Relaxed surfaces of TiLi2Ni5O8 (Immm)

Miller indices refer to the conventional cell with roughly a = 5.9 Å, b = 5.9 Å, c = 8.3 Å. A slab's termination, or an adsorbate's site, needn't be the most stable one. Unless it was free, the lattice is the bulk crystal's, which may come from another functional.

A (001) slab (6 Li, 15 Ni, 24 O and 3 Ti atoms, net moment 6 μB), relaxed in r2SCAN with the first 16 atoms held:
48
Lattice="5.8499 0 0 0 5.8783 0 0 0 25.1389" pbc="T T F"
O 0.007 2.939 11.528
O 2.932 2.939 11.499
O 0.007 0 11.633
O 2.931 0 11.604
Ni 1.469 1.47 11.566
Ni 4.394 1.47 11.566
Ni 1.469 4.409 11.566
Ni 4.394 4.409 11.566
Ti 0.009 0 13.64
Ni 2.934 0 13.64
O 1.402 1.394 13.64
O 4.465 1.394 13.64
Li 0.009 2.939 13.64
Li 2.934 2.939 13.64
O 1.402 4.484 13.64
O 4.465 4.484 13.64
O 2.923 0 7.36
O 5.849 0 7.396
O 0 2.939 7.433
Ni 1.44 1.414 7.471
Ni 4.406 1.412 7.468
O 2.925 2.939 7.5
Ni 1.44 4.464 7.471
Ni 4.406 4.466 7.468
Ti 2.928 2.939 9.449
Li 0.002 0 9.482
Li 2.928 0 9.501
O 1.533 1.544 9.503
O 4.327 1.545 9.5
Ni 0.004 2.939 9.486
O 1.533 4.334 9.503
O 4.327 4.334 9.5
O 0.011 0 15.657
O 2.936 0 15.673
Ni 1.465 1.462 15.727
Ni 4.406 1.462 15.724
O 2.936 2.939 15.693
Ni 1.465 4.416 15.727
Ni 4.406 4.416 15.724
O 0.008 2.939 15.75
Ti 2.94 2.939 17.595
Li 0.007 0 17.802
Li 2.936 0 17.768
O 1.558 1.586 17.789
O 4.323 1.587 17.788
Ni 0.018 2.939 17.776
O 1.558 4.292 17.789
O 4.323 4.292 17.788

A (010) slab (8 Li, 20 Ni, 32 O and 4 Ti atoms, net moment 8 μB), relaxed in r2SCAN:
64
Lattice="5.8783 0 0 0 8.2971 0 0 0 26.3998" pbc="T T F"
O 4.599 0.039 7.291
Ni 3.159 1.208 7.349
O 1.623 0.193 7.502
Ni 4.377 6.529 7.653
Ti 0.204 0.264 8.575
O 3.008 2.283 8.839
O 3.006 6.067 8.837
O 5.843 6.217 8.795
O 0.041 2.083 8.881
Ni 3.017 4.156 8.909
Li 0.05 4.107 9.134
Li 2.898 8.005 9.133
Ni 1.506 2.072 10.25
Ni 1.439 6.212 10.202
O 1.392 8.274 10.201
O 4.496 8.294 10.19
Ni 4.46 2.038 10.251
O 1.602 4.163 10.313
Ni 4.478 6.239 10.3
O 4.377 4.139 10.359
Li 2.994 0.006 11.714
O 2.963 2.156 11.732
O 2.954 6.142 11.731
Ni 0.012 8.288 11.682
O 0.045 2.034 11.754
Li 0.042 4.131 11.795
Ti 2.995 4.154 11.816
O 0.046 6.246 11.756
O 1.569 4.144 13.13
O 4.379 4.147 13.142
Ni 1.505 2.069 13.203
Ni 4.444 2.07 13.197
Ni 1.5 6.216 13.195
Ni 4.439 6.22 13.205
O 1.44 8.29 13.258
O 4.508 8.293 13.269
Li 2.981 0.008 14.605
O 2.984 2.105 14.646
O 2.985 6.19 14.644
Ti 0.056 8.282 14.583
O 0.024 1.984 14.667
Li 0.054 4.134 14.686
Ni 2.951 4.149 14.717
O 0.015 6.294 14.668
O 1.438 0.001 16.041
Ni 1.521 2.102 16.149
Ni 4.445 2.067 16.15
Ni 1.539 6.198 16.1
O 4.541 8.273 16.087
O 1.557 4.142 16.21
O 4.332 4.162 16.199
Ni 4.378 6.224 16.198
Li 2.989 0.032 17.266
Li 5.837 4.432 17.266
O 2.981 2.056 17.518
Ni 0.078 8.281 17.491
O 0.069 1.856 17.561
O 2.904 6.219 17.605
O 0.067 6.369 17.563
Ti 3.143 3.875 17.825
Ni 1.438 5.907 18.747
O 4.563 3.946 18.898
Ni 0.22 2.931 19.051
O 1.66 4.1 19.109

A (110) slab (6 Li, 15 Ni, 24 O and 3 Ti atoms, net moment 5.9 μB), relaxed in r2SCAN with the first 16 atoms held:
48
Lattice="5.8633 0 0 -0.0028 5.8677 0 0 0 25.1726" pbc="T T F"
Ti 0 0 11.501
Ni 2.932 0 11.501
O 1.393 1.394 11.497
O 4.444 1.419 11.501
Ni -0.001 2.934 11.501
Li 2.93 2.934 11.501
O 1.416 4.448 11.501
O 4.467 4.473 11.505
O 0.005 0.003 13.472
Li 1.473 1.473 13.574
Ni 4.405 1.473 13.574
O 5.843 2.966 13.575
Ni 1.472 4.407 13.574
Ni 4.404 4.407 13.574
O 2.964 5.847 13.573
O 2.942 2.943 13.676
O 4.254 4.268 7.231
O 4.291 1.528 7.332
O 1.551 1.556 7.288
O 1.516 4.297 7.331
Ni 5.827 2.923 7.368
Ni 2.911 5.841 7.368
Li 5.819 5.828 7.409
Ti 2.934 2.944 7.551
O 2.893 0.023 9.411
Ni 4.4 1.443 9.425
Ni 1.443 1.45 9.42
O 0.021 2.898 9.407
O 2.932 2.938 9.398
Ni 1.437 4.405 9.425
Li 4.41 4.424 9.492
O 5.855 5.862 9.471
O 4.362 1.523 15.629
O 1.552 1.552 15.633
O 4.336 4.339 15.628
O 1.524 4.362 15.629
Li 0.013 0.005 15.726
Ni 2.941 0.011 15.668
Ni 0.011 2.94 15.664
Ti 2.947 2.946 15.732
O 2.927 2.922 17.621
O 2.906 0.063 17.677
Ni 1.455 1.448 17.687
Ni 4.474 1.419 17.698
O 0.068 2.898 17.676
Ni 1.424 4.461 17.699
Li 4.488 4.487 17.739
O 0.069 0.054 17.77

A (103) slab (10 Li, 25 Ni, 40 O and 5 Ti atoms, net moment 10 μB), relaxed in r2SCAN with the first 28 atoms held:
80
Lattice="5.8499 0 0 -2.9206 9.7446 0 0 0 27.2127" pbc="T T F"
O 1.402 2.271 11.697
O 4.465 2.271 11.698
O 0.01 7.091 11.764
O 2.936 7.103 11.79
Li 0.009 0.873 12.355
Li 2.934 0.873 12.355
Ni -1.452 5.745 12.355
Ni 1.473 5.745 12.355
O 0.011 4.387 12.92
O 2.937 4.399 12.946
O -1.518 9.219 13.012
O 1.545 9.22 13.013
Ni 1.473 3.086 13.606
Ni 4.398 3.086 13.606
Ni 0.013 7.958 13.606
Ti 2.938 7.958 13.606
O -1.518 6.696 14.2
O 1.545 6.697 14.2
O 0.01 1.772 14.267
O 2.936 1.784 14.293
Ni 1.473 0.426 14.858
Ni 4.398 0.426 14.858
Li 0.013 5.298 14.858
Li 2.938 5.298 14.858
O 0.016 8.825 15.449
O 2.94 8.812 15.422
O 1.545 3.901 15.516
O 4.331 3.9 15.515
Li 2.878 1.558 7.556
Ni -1.439 6.305 7.682
O -0.07 5.101 7.939
O 1.599 0.266 8.041
O 4.282 0.338 8.03
O 2.998 5.138 7.97
Ni 1.466 4.161 8.583
Ni 2.927 8.921 8.575
Ni 4.382 3.955 8.679
Ti 0.087 8.969 8.795
O -1.413 7.605 9.056
O 2.904 2.648 9.193
O 1.402 7.641 9.215
O 0.029 2.705 9.318
Li 2.753 6.213 9.707
Ni 1.445 1.335 9.824
Ni 4.429 1.344 9.836
Li 0.07 6.191 9.815
O -2.899 9.706 10.433
O 1.414 4.81 10.515
O 0.001 9.735 10.518
O -1.382 4.788 10.551
Ti 0.009 3.52 11.086
Ni 2.924 3.532 11.093
Ni -1.469 8.383 11.102
Ni 1.485 8.4 11.117
Ni 0.003 2.627 16.1
Ti 2.94 2.649 16.133
Ni -1.453 7.535 16.12
Ni 1.481 7.511 16.101
O 1.567 1.392 16.671
O 4.323 1.357 16.701
O 0.007 6.172 16.73
O 2.951 6.216 16.765
Ni -1.435 4.835 17.372
Ni 1.476 4.824 17.358
Li 0.073 9.68 17.354
Li 2.743 9.705 17.504
O -0.014 3.485 17.912
O 2.961 3.527 17.958
O 1.363 8.255 18.01
O -1.346 8.322 18.133
Ni 1.427 2.242 18.545
Ti 0.097 6.845 18.504
Ni 4.432 2.028 18.628
Ni 2.933 7.119 18.573
O 0.087 0.977 19.188
O 1.484 5.827 19.179
O -1.408 5.917 19.167
O 2.867 1.184 19.356
Ni -1.347 9.637 19.504
Li 3.009 4.744 19.592
